Relaxed structures from a DFT study of these cases:
- the reaction In(py)* + pyridine(g) → In(py)2* (py = pyridine) at a top In atom (originally bonded to 6 F) on InF3(01-12)
- the reaction In(py)2* + 3 F* → In vacancy + InF3(py)2(g) (py = pyridine) at a top In atom (originally bonded to 6 F) on InF3(01-12)
- the reaction In* + 3 F* → In vacancy + InF3(g) at a top In atom (originally bonded to 6 F) on InF3(01-12)
- the reaction In* + 3 F* + 2 pyridine(g) → In vacancy + InF3(py)2(g) (py = pyridine) at a top In atom (originally bonded to 6 F) on InF3(01-12)
- the vacancy left by removing a top In atom (originally bonded to 6 F) and 3 F on InF3(01-12)
- the etch reaction InF3(s) + 2 pyridine(g) → InF3(py)2(g) (py = pyridine) of bulk InF3 (R-3c)
- a top In atom (originally bonded to 6 F) carrying 1 py (py = pyridine) on InF3(01-12)
- a top In atom (originally bonded to 6 F) carrying 2 py (py = pyridine) on InF3(01-12)

They can include metastable forms and reference structures, such as a clean host or a free molecule. Learned potentials proposed many of the starting structures, and made any amorphous part.

A slab (C10F72H10In24N2), relaxed in r2SCAN+rVV10 with the first 24 atoms held:
118
Lattice="11.4597 0 0 5.7299 10.2496 0 0 0 30" pbc="T T F"
F 4.925 1.24 6.003
F 10.655 1.24 6.003
F 7.801 6.435 6
F 13.531 6.436 6
F 10.554 8.828 6.565
F 16.284 8.828 6.565
F 7.689 9.105 6.56
F 13.419 9.105 6.56
F 5.389 3.709 6.727
F 11.118 3.709 6.727
F 2.524 3.971 6.723
F 8.254 3.971 6.723
In 0.406 0.037 7.272
In 6.136 0.037 7.272
F 1.966 1.437 7.312
F 7.696 1.437 7.312
In 3.796 2.465 7.317
In 9.526 2.465 7.317
In 6.662 5.218 7.319
In 12.392 5.218 7.319
F 4.825 6.239 7.313
F 10.555 6.239 7.314
In 9 7.645 7.278
In 14.73 7.645 7.277
F 4.69 0.966 8.471
F 10.497 1.064 8.505
F 7.565 6.711 8.466
F 13.294 6.71 8.468
F 9.487 3.444 9.143
F 9.641 8.32 9.148
F 15.387 8.368 9.109
F 12.465 9.514 9.089
F 3.72 3.363 9.182
F 6.634 4.295 9.18
F 12.343 4.295 9.197
F 6.759 9.662 9.187
F 8.72 0.87 10.452
F 6.018 1.76 10.539
F 5.868 6.74 10.523
F 3.016 0.841 10.623
F 8.825 5.896 10.642
F 14.547 5.876 10.614
F 11.584 6.685 10.618
F 11.758 1.741 10.753
In 9.863 2.522 10.949
In 4.147 2.523 11.035
In 12.675 10.228 11.037
In 12.722 5.03 11.123
In 6.975 5.08 11.093
In 9.825 7.632 11.126
In 15.542 7.636 11.069
In 6.984 10.227 11.266
F 13.663 8.446 11.384
F 8.127 3.432 11.611
F 5.155 4.24 11.594
F 8.011 8.479 11.635
F 10.884 9.348 11.582
F 16.607 9.341 11.572
F 2.371 3.375 11.705
F 10.908 4.161 11.693
F 9.946 1.644 12.859
F 4.523 1.671 12.877
F 7.126 0.705 12.971
F 13.05 5.751 13.04
F 7.244 5.897 13.003
F 4.447 6.869 12.968
F 10.015 6.979 13.099
F 1.482 0.51 13.291
F 14.765 9.18 13.618
F 6.549 3.395 13.721
F 12.073 3.297 14.047
F 3.781 4.228 14.297
F 11.999 8.498 14.469
In 4.918 2.545 14.71
In 10.342 2.459 14.661
F 5.873 9.098 14.692
In 15.762 7.793 14.823
In 13.285 10.063 14.786
F 9.045 4.006 14.875
In 13.299 4.816 14.889
In 7.156 5.023 14.872
F 9.052 9.097 14.921
F 3.075 1.742 15.1
In 10.311 7.398 15.106
F 11.396 5.642 15.304
In 1.759 0.087 15.448
F 5.959 0.928 15.536
F 8.768 1.391 15.454
F 5.708 6.405 15.487
F 14.295 6.536 15.497
F 8.482 6.41 15.61
F 11.543 1.344 15.897
F 6.004 3.76 16.125
F 14.484 9.012 16.129
F 13.331 3.916 16.643
F 10.627 7.95 16.99
H 16.346 9.7 17.083
N 6.786 8.901 17.184
H 10.15 10.013 17.153
N 2.69 0.861 17.462
H 8.643 8.036 17.499
C 5.487 8.915 17.521
C 7.588 7.994 17.748
C 3.939 0.497 17.788
H 12.508 2.016 17.92
C 2.043 1.738 18.235
C 4.926 7.974 18.366
C 7.102 7.022 18.614
H 15.323 8.009 18.567
C 4.585 1.009 18.9
C 5.749 6.993 18.907
H 7.789 6.294 19.025
H 5.594 0.688 19.12
C 2.622 2.289 19.366
H 5.337 6.222 19.547
C 3.917 1.925 19.702
H 2.065 3.009 19.95
H 4.4 2.349 20.574

A slab (C10F72H10In24N2), relaxed in r2SCAN+rVV10 with the first 24 atoms held:
118
Lattice="11.4597 0 0 5.7299 10.2496 0 0 0 30" pbc="T T F"
F 4.925 1.24 6.003
F 10.655 1.24 6.003
F 7.801 6.435 6
F 13.531 6.436 6
F 10.554 8.828 6.565
F 16.284 8.828 6.565
F 7.689 9.105 6.56
F 13.419 9.105 6.56
F 5.389 3.709 6.727
F 11.118 3.709 6.727
F 2.524 3.971 6.723
F 8.254 3.971 6.723
In 0.406 0.037 7.272
In 6.136 0.037 7.272
F 1.966 1.437 7.312
F 7.696 1.437 7.312
In 3.796 2.465 7.317
In 9.526 2.465 7.317
In 6.662 5.218 7.319
In 12.392 5.218 7.319
F 4.825 6.239 7.313
F 10.555 6.239 7.314
In 9 7.645 7.278
In 14.73 7.645 7.277
F 4.712 0.988 8.479
F 10.482 1.055 8.501
F 7.573 6.703 8.465
F 13.28 6.734 8.46
F 9.504 3.473 9.126
F 15.363 8.436 9.083
F 12.472 9.551 9.127
F 3.706 3.359 9.181
F 6.653 4.272 9.168
F 12.327 4.328 9.213
F 9.643 8.305 9.156
F 6.735 9.636 9.182
F 8.704 0.887 10.436
F 5.876 6.723 10.461
F 3.01 0.835 10.599
F 6.025 1.756 10.609
F 14.515 5.898 10.577
F 11.779 1.751 10.663
F 8.829 5.898 10.656
F 11.603 6.711 10.665
In 9.88 2.52 10.908
In 4.137 2.513 11.035
In 15.559 7.633 10.981
In 6.978 5.061 11.08
In 12.694 10.23 11.11
In 12.716 5.034 11.155
In 9.821 7.639 11.15
In 6.969 10.239 11.249
F 5.129 4.26 11.536
F 8.153 3.429 11.605
F 8.008 8.502 11.634
F 13.783 8.525 11.563
F 16.607 9.319 11.593
F 10.888 9.352 11.593
F 2.368 3.381 11.712
F 10.93 4.119 11.741
F 10.04 1.569 12.766
F 4.476 1.693 12.893
F 4.402 6.863 12.877
F 7.19 5.902 12.975
F 7.22 0.586 13.077
F 13.031 5.782 13.062
F 10.005 6.971 13.119
F 1.433 0.643 13.231
F 6.496 3.377 13.648
F 12.098 3.414 14.277
F 3.799 4.368 14.277
F 15.026 9.412 14.283
F 6.324 8.778 14.356
F 9.192 4.116 14.529
F 11.982 8.521 14.493
In 10.346 2.438 14.551
In 4.835 2.633 14.712
In 4.619 7.716 14.71
In 7.269 4.921 14.804
F 9.124 9.18 14.825
In 13.361 5.008 14.967
In 13.18 10.131 15.032
F 2.953 1.879 15.077
In 10.294 7.441 15.126
In 1.78 0.088 15.337
F 8.661 1.632 15.393
F 14.355 6.845 15.397
F 5.736 0.973 15.521
F 11.483 5.775 15.452
F 5.755 6.203 15.461
F 8.486 6.376 15.592
F 11.457 1.184 15.727
F 6.112 3.699 16.091
F 13.72 4.218 16.737
H 16.029 9.689 16.673
F 13.662 9.515 16.843
N 6.487 8.939 16.988
F 10.353 7.916 17.054
C 5.143 8.885 17.123
H 10.112 9.898 17.21
N 2.654 0.781 17.37
H 8.307 8.099 17.513
C 7.228 8.032 17.625
H 12.477 2 17.677
C 3.885 0.428 17.772
C 4.502 7.893 17.85
H 14.88 7.905 17.894
C 1.993 1.724 18.053
C 6.657 7.011 18.382
C 5.281 6.922 18.478
C 4.49 1.008 18.874
H 7.307 6.287 18.857
H 4.811 6.114 19.024
H 5.487 0.69 19.149
C 2.532 2.344 19.165
C 3.804 1.983 19.582
H 1.965 3.118 19.665
H 4.256 2.46 20.443

A slab (C10F72H10In24N2), relaxed in r2SCAN+rVV10 with the first 24 atoms held:
118
Lattice="11.4597 0 0 5.7299 10.2496 0 0 0 30" pbc="T T F"
F 4.925 1.24 6.003
F 10.655 1.24 6.003
F 7.801 6.435 6
F 13.531 6.436 6
F 10.554 8.828 6.565
F 16.284 8.828 6.565
F 7.689 9.105 6.56
F 13.419 9.105 6.56
F 5.389 3.709 6.727
F 11.118 3.709 6.727
F 2.524 3.971 6.723
F 8.254 3.971 6.723
In 0.406 0.037 7.272
In 6.136 0.037 7.272
F 1.966 1.437 7.312
F 7.696 1.437 7.312
In 3.796 2.465 7.317
In 9.526 2.465 7.317
In 6.662 5.218 7.319
In 12.392 5.218 7.319
F 4.825 6.239 7.313
F 10.555 6.239 7.314
In 9 7.645 7.278
In 14.73 7.645 7.277
F 4.651 0.929 8.451
F 10.463 1.001 8.475
F 7.613 6.651 8.501
F 13.3 6.702 8.474
F 6.64 4.244 9.137
F 9.651 8.317 9.148
F 15.341 8.393 9.108
F 6.804 9.635 9.149
F 12.487 9.553 9.109
F 3.75 3.367 9.185
F 9.474 3.354 9.216
F 12.325 4.306 9.191
F 5.819 6.777 10.434
F 5.991 1.773 10.485
F 8.764 0.916 10.571
F 14.567 5.879 10.613
F 11.615 6.761 10.614
F 3.044 0.89 10.709
F 8.91 5.917 10.681
F 11.67 1.752 10.752
In 7.013 5.174 10.948
In 6.959 0.039 11.056
In 4.168 2.597 11.079
In 9.821 2.597 11.147
In 12.72 5.072 11.091
In 15.508 7.665 11.067
In 9.864 7.694 11.155
In 6.96 10.245 11.173
F 13.66 8.505 11.467
F 16.592 9.345 11.519
F 2.326 3.38 11.641
F 5.266 4.282 11.582
F 8.01 8.485 11.553
F 10.9 9.413 11.63
F 8.027 3.516 11.681
F 10.926 4.251 11.735
F 7.212 0.855 12.944
F 4.79 1.896 12.92
F 7.091 6.048 12.864
F 13.006 5.836 13.001
F 4.302 6.953 13.006
F 9.99 1.936 13.116
F 1.339 0.399 13.176
F 10.028 7.056 13.163
F 14.879 9.429 13.711
F 3.749 4.274 13.762
F 8.944 4.236 14.341
F 12.178 3.35 14.367
F 12.125 8.66 14.367
F 6.14 8.678 14.525
F 2.858 1.604 14.705
In 7.557 0.05 14.809
In 4.565 2.66 14.83
In 13.479 4.873 14.792
In 7.331 5.433 14.76
In 15.741 7.914 14.843
F 9.085 9.109 14.918
In 10.272 2.722 15.011
In 10.52 7.552 15.129
F 6.3 3.722 15.224
In 7.38 10.241 15.286
F 11.719 5.854 15.413
F 5.786 1.057 15.474
F 5.67 6.362 15.533
F 11.276 0.946 15.591
F 8.531 1.668 15.579
F 14.409 6.535 15.577
F 8.728 6.519 15.736
F 14.43 9.095 16.13
F 3.269 3.773 16.157
F 10.533 3.486 16.813
F 10.797 8.248 16.969
H 16.342 9.586 17.024
H 4.188 0.003 17.145
N 6.813 8.868 17.148
N 2.401 1.057 17.226
H 12.143 2.201 17.46
H 8.711 8.128 17.519
C 5.515 8.839 17.488
C 3.628 0.764 17.681
C 7.66 8.046 17.773
C 1.663 1.972 17.866
C 4.999 7.928 18.393
H 15.396 7.928 18.597
C 7.223 7.111 18.704
C 4.164 1.389 18.795
C 2.13 2.628 18.994
C 5.871 7.031 18.999
H 5.16 1.124 19.123
H 7.945 6.45 19.165
C 3.401 2.337 19.465
H 12.959 3.367 19.472
H 5.501 6.29 19.696
H 3.794 2.84 20.34

A slab (C10F72H10In24N2), relaxed in r2SCAN+rVV10 with the first 24 atoms held:
118
Lattice="11.4597 0 0 5.7299 10.2496 0 0 0 30" pbc="T T F"
F 4.925 1.24 6.003
F 10.655 1.24 6.003
F 7.801 6.435 6
F 13.531 6.436 6
F 10.554 8.828 6.565
F 16.284 8.828 6.565
F 7.689 9.105 6.56
F 13.419 9.105 6.56
F 5.389 3.709 6.727
F 11.118 3.709 6.727
F 2.524 3.971 6.723
F 8.254 3.971 6.723
In 0.406 0.037 7.272
In 6.136 0.037 7.272
F 1.966 1.437 7.312
F 7.696 1.437 7.312
In 3.796 2.465 7.317
In 9.526 2.465 7.317
In 6.662 5.218 7.319
In 12.392 5.218 7.319
F 4.825 6.239 7.313
F 10.555 6.239 7.314
In 9 7.645 7.278
In 14.73 7.645 7.277
F 4.702 0.977 8.473
F 10.455 0.997 8.48
F 7.573 6.72 8.469
F 13.294 6.716 8.463
F 9.644 8.425 9.086
F 15.354 8.389 9.116
F 12.466 9.531 9.106
F 9.495 3.326 9.214
F 3.703 3.363 9.18
F 6.618 4.307 9.174
F 12.346 4.316 9.207
F 6.756 9.651 9.19
F 11.578 6.698 10.548
F 5.831 6.769 10.485
F 8.743 0.838 10.632
F 2.992 0.856 10.596
F 5.985 1.755 10.571
F 8.798 5.885 10.599
F 14.503 5.902 10.65
F 11.689 1.717 10.823
In 4.112 2.54 11.044
In 9.805 7.633 10.985
In 9.819 2.541 11.133
In 12.693 5.045 11.15
In 6.927 5.113 11.084
In 15.513 7.662 11.068
In 12.645 10.229 11.06
In 6.975 10.221 11.254
F 13.629 8.445 11.434
F 5.09 4.288 11.54
F 8.028 3.447 11.597
F 8.021 8.463 11.587
F 10.862 9.302 11.599
F 16.619 9.323 11.628
F 2.327 3.379 11.713
F 10.88 4.224 11.716
F 4.457 1.669 12.877
F 10.025 6.905 12.938
F 6.993 0.624 13.03
F 7.153 5.988 12.974
F 4.388 6.88 12.965
F 9.951 1.852 13.098
F 12.902 5.741 13.113
F 1.629 0.405 13.275
F 6.427 3.437 13.638
F 14.769 9.238 13.662
F 12.064 3.338 14.322
F 3.723 4.176 14.291
F 8.986 4.233 14.377
F 6.162 8.776 14.595
In 4.907 2.524 14.715
In 7.117 5.023 14.808
In 15.818 7.836 14.806
F 11.933 8.511 14.818
In 10.235 7.333 14.878
In 13.296 10.114 14.857
In 10.216 2.658 15.007
In 13.306 4.863 14.984
F 3.14 1.598 15.161
F 9.193 9.056 15.313
In 1.699 0.063 15.414
F 14.259 6.662 15.416
F 8.455 1.6 15.467
F 5.645 6.321 15.501
F 5.86 0.87 15.581
F 11.269 0.923 15.591
F 11.447 5.88 15.573
F 8.496 6.449 15.581
F 6.051 3.721 16.092
F 14.59 9.1 16.154
F 10.286 3.383 16.848
F 13.684 4.117 16.767
H 16.45 9.572 17.129
N 6.9 8.793 17.206
H 4.06 0.46 17.328
N 2.112 1.141 17.437
H 8.753 7.961 17.514
C 5.599 8.775 17.538
H 11.696 1.993 17.657
C 7.703 7.883 17.756
C 3.359 1.038 17.921
C 1.217 1.878 18.099
C 5.046 7.792 18.341
H 15.441 7.799 18.53
C 7.236 6.871 18.583
C 5.878 6.804 18.852
H 7.929 6.137 18.971
C 3.75 1.652 19.094
C 1.535 2.521 19.287
H 4.771 1.549 19.437
H 5.473 5.998 19.451
C 2.816 2.408 19.794
H 12.239 3.124 19.772
H 3.094 2.911 20.713

A slab (C10F72H10In24N2), relaxed in r2SCAN+rVV10 with the first 24 atoms held:
118
Lattice="11.4597 0 0 5.7299 10.2496 0 0 0 30" pbc="T T F"
F 4.925 1.24 6.003
F 10.655 1.24 6.003
F 7.801 6.435 6
F 13.531 6.436 6
F 10.554 8.828 6.565
F 16.284 8.828 6.565
F 7.689 9.105 6.56
F 13.419 9.105 6.56
F 5.389 3.709 6.727
F 11.118 3.709 6.727
F 2.524 3.971 6.723
F 8.254 3.971 6.723
In 0.406 0.037 7.272
In 6.136 0.037 7.272
F 1.966 1.437 7.312
F 7.696 1.437 7.312
In 3.796 2.465 7.317
In 9.526 2.465 7.317
In 6.662 5.218 7.319
In 12.392 5.218 7.319
F 4.825 6.239 7.313
F 10.555 6.239 7.314
In 9 7.645 7.278
In 14.73 7.645 7.277
F 4.683 0.964 8.463
F 10.431 0.975 8.466
F 7.591 6.704 8.473
F 13.327 6.688 8.481
F 15.399 8.346 9.121
F 9.625 8.389 9.119
F 12.462 9.545 9.105
F 6.76 9.564 9.131
F 3.77 3.389 9.176
F 9.48 3.393 9.171
F 12.339 4.308 9.192
F 6.587 4.393 9.254
F 8.722 0.871 10.487
F 5.992 1.784 10.536
F 11.543 6.684 10.523
F 3.014 0.851 10.551
F 11.693 1.741 10.588
F 5.852 6.746 10.612
F 14.542 5.87 10.708
F 8.758 5.937 10.76
In 4.117 2.535 11.038
In 9.831 2.54 11.035
In 1.222 -0.001 11.106
In 6.939 0.018 11.063
In 12.682 5.057 11.125
In 9.813 7.68 11.063
In 15.514 7.659 11.094
In 6.927 5.09 11.235
F 13.621 8.447 11.36
F 2.287 3.336 11.577
F 8.065 3.415 11.649
F 8.024 8.562 11.63
F 16.614 9.346 11.599
F 10.874 9.386 11.569
F 10.898 4.172 11.713
F 5.156 4.163 11.813
F 4.546 1.639 12.864
F 10.037 1.575 12.862
F 1.31 0.779 13.049
F 7.15 0.788 12.987
F 4.443 6.906 13.003
F 10.234 7.044 12.988
F 12.912 5.658 13.103
F 7.108 5.807 13.201
F 14.639 9.148 13.607
F 6.814 3.362 14.085
F 3.205 3.649 14.149
In 11.314 1.251 14.458
F 11.737 3.258 14.489
In 4.951 2.594 14.639
F 11.891 8.947 14.699
F 8.696 8.974 14.685
In 7.742 0.092 14.85
In 15.699 7.834 14.844
F 5.578 9.424 14.791
In 10.303 7.619 14.949
In 13.123 4.783 14.998
In 7.047 5.137 15.213
F 9.421 1.247 15.393
F 8.788 6.279 15.375
F 3.664 1.226 15.454
F 11.607 6.154 15.53
F 14.474 6.336 15.451
F 5.894 6.865 15.608
F 6.336 1.311 15.707
F 5.163 4.265 15.825
F 1.073 1.021 16.165
F 14.456 8.999 16.165
In 8.434 9.958 16.501
F 10.006 8.52 16.841
F 13.264 4.125 16.854
F 7.635 4.422 16.969
H 16.923 9.971 17.436
N 7.051 8.661 17.636
H 2.352 2.412 17.782
C 5.767 9.011 17.83
H 8.515 7.219 17.872
N 3.698 0.862 18.136
C 3.339 2.158 18.146
C 7.485 7.472 18.084
H 3.898 4.184 18.388
C 4.936 0.522 18.538
C 4.226 3.16 18.495
C 4.878 8.178 18.482
H 10.912 9.72 18.487
H 15.307 8.486 18.586
C 6.651 6.598 18.755
C 5.863 1.471 18.921
C 5.518 2.815 18.86
H 6.266 3.574 19.045
C 5.328 6.953 18.959
H 7.052 5.644 19.062
H 6.861 1.161 19.199
H 4.647 6.283 19.47

A slab (C10F72H10In24N2), relaxed in r2SCAN+rVV10 with the first 24 atoms held:
118
Lattice="11.4597 0 0 5.7299 10.2496 0 0 0 30" pbc="T T F"
F 4.925 1.24 6.003
F 10.655 1.24 6.003
F 7.801 6.435 6
F 13.531 6.436 6
F 10.554 8.828 6.565
F 16.284 8.828 6.565
F 7.689 9.105 6.56
F 13.419 9.105 6.56
F 5.389 3.709 6.727
F 11.118 3.709 6.727
F 2.524 3.971 6.723
F 8.254 3.971 6.723
In 0.406 0.037 7.272
In 6.136 0.037 7.272
F 1.966 1.437 7.312
F 7.696 1.437 7.312
In 3.796 2.465 7.317
In 9.526 2.465 7.317
In 6.662 5.218 7.319
In 12.392 5.218 7.319
F 4.825 6.239 7.313
F 10.555 6.239 7.314
In 9 7.645 7.278
In 14.73 7.645 7.277
F 4.68 0.948 8.456
F 10.429 0.973 8.464
F 7.592 6.698 8.476
F 13.332 6.675 8.487
F 15.392 8.333 9.128
F 9.614 8.402 9.116
F 12.461 9.529 9.1
F 6.784 9.578 9.126
F 3.766 3.323 9.222
F 9.475 3.418 9.158
F 12.337 4.3 9.185
F 6.589 4.364 9.234
F 8.704 0.904 10.441
F 11.704 1.782 10.546
F 11.532 6.706 10.532
F 3.045 0.854 10.63
F 5.962 1.774 10.575
F 5.843 6.743 10.587
F 14.549 5.875 10.732
F 8.768 5.953 10.74
In 6.949 0.011 11.049
In 9.827 2.556 11.014
In 1.212 0.034 11.093
In 4.122 2.537 11.144
In 12.677 5.072 11.096
In 9.8 7.706 11.062
In 15.521 7.666 11.118
In 6.935 5.091 11.184
F 13.622 8.44 11.36
F 2.294 3.377 11.63
F 8.013 8.588 11.641
F 10.875 9.399 11.575
F 16.609 9.37 11.553
F 8.062 3.427 11.66
F 10.896 4.192 11.69
F 5.175 4.184 11.833
F 10.065 1.586 12.812
F 7.187 0.793 12.946
F 1.288 0.815 13.017
F 4.584 1.711 13.03
F 4.497 6.941 13.028
F 10.164 7.103 13.013
F 12.873 5.687 13.081
F 7.14 5.815 13.134
F 14.725 9.188 13.569
F 2.973 3.312 14.275
In 11.306 1.33 14.447
F 6.888 3.296 14.395
F 11.597 3.392 14.52
F 12.159 8.683 14.554
In 7.755 0.075 14.803
In 4.919 2.628 14.856
In 13.145 4.774 14.932
In 15.714 7.884 14.873
F 5.539 9.545 14.881
In 10.451 7.556 14.979
In 6.995 5.279 15.142
F 4.952 4.67 15.224
F 9.363 1.34 15.31
F 8.842 6.27 15.319
F 14.361 6.411 15.368
F 6.186 1.086 15.622
F 5.974 7.078 15.632
F 11.619 6.027 15.68
F 1.288 1.309 15.913
F 9.669 9.052 15.95
F 14.49 9.047 16.164
F 3.962 2.116 16.597
F 13.365 4.03 16.833
H 7.16 9.33 16.752
F 7.18 4.752 17.038
In 2.151 2.093 17.695
H 7.289 7.024 17.706
C 7.61 9.145 17.719
N 11.413 2.282 18.221
C 10.854 3.503 18.247
H 11.534 4.34 18.16
C 7.697 7.867 18.248
H 11.108 0.239 18.281
C 10.62 1.205 18.316
C 9.488 3.681 18.337
H 9.061 4.673 18.289
C 9.244 1.307 18.429
C 8.663 2.567 18.42
H 7.589 2.696 18.45
N 8.084 10.216 18.378
H 8.649 0.404 18.483
F 2.894 2.771 19.396
C 8.321 7.693 19.474
C 8.694 10.048 19.564
H 8.4 6.703 19.909
H 3.315 0.708 20.038
C 8.838 8.798 20.137
H 9.338 8.704 21.092
